Relaxed crystal structures

PbMg2I6 (P-3m1), relaxed in r2SCAN+rVV10:
{"group": "P-3m1", "cell": {"a": 4.257, "c": 21.05}, "sites": [["Pb", "1a", 0, 0, 0], ["Mg", "2c", 0, 0, 0.3391], ["I", "2d", "1/3", "2/3", 0.0972], ["I", "2d", "1/3", "2/3", 0.7385], ["I", "2d", "1/3", "2/3", 0.4167]]}

MgI (P-3m1), relaxed in r2SCAN+rVV10:
{"group": "P-3m1", "cell": {"a": 4.186, "c": 9.641}, "sites": [["Mg", "2c", 0, 0, 0.1476], ["I", "2d", "1/3", "2/3", 0.3162]]}

Mg2I3 (P-31m), relaxed in r2SCAN+rVV10:
{"group": "P-31m", "cell": {"a": 7.541, "c": 7.494}, "sites": [["Mg", "2c", "1/3", "2/3", 0], ["Mg", "2e", 0, 0, 0.1763], ["I", "6k", 0.3857, 0, 0.2451]]}

PbMg2I6 (P-3m1), relaxed in r2SCAN+rVV10:
{"group": "P-3m1", "cell": {"a": 4.437, "c": 21.889}, "sites": [["Pb", "1a", 0, 0, 0], ["Mg", "2d", "1/3", "2/3", 0.6449], ["I", "2d", "1/3", "2/3", 0.0892], ["I", "2d", "1/3", "2/3", 0.7593], ["I", "2d", "1/3", "2/3", 0.4195]]}

PbMg2I6 (P-31m), relaxed in r2SCAN+rVV10:
{"group": "P-31m", "cell": {"a": 7.472, "c": 6.972}, "sites": [["Pb", "1a", 0, 0, 0], ["Mg", "2c", "1/3", "2/3", 0], ["I", "6k", 0.3606, 0, 0.2463]]}

PbI2 (P63mc), relaxed in r2SCAN+rVV10:
{"group": "P6_3mc", "cell": {"a": 4.56, "c": 14.135}, "sites": [["Pb", "2b", "1/3", "2/3", 0], ["I", "2a", 0, 0, 0.133], ["I", "2b", "1/3", "2/3", 0.3669]]}

PbMgI4 (P-3m1), relaxed in r2SCAN+rVV10:
{"group": "P-3m1", "cell": {"a": 4.318, "c": 28.245}, "sites": [["Pb", "2c", 0, 0, 0.131], ["Mg", "2c", 0, 0, 0.3811], ["I", "2d", "1/3", "2/3", 0.9403], ["I", "2d", "1/3", "2/3", 0.2023], ["I", "2d", "1/3", "2/3", 0.676], ["I", "2d", "1/3", "2/3", 0.4382]]}

MgI (P-3m1), relaxed in rev-vdW-DF2:
{"group": "P-3m1", "cell": {"a": 4.218, "c": 9.582}, "sites": [["Mg", "2c", 0, 0, 0.1479], ["I", "2d", "1/3", "2/3", 0.3188]]}

MgI2 (P-3m1), relaxed in rev-vdW-DF2:
{"group": "P-3m1", "cell": {"a": 4.164, "c": 6.85}, "sites": [["Mg", "1a", 0, 0, 0], ["I", "2d", "1/3", "2/3", 0.2451]]}
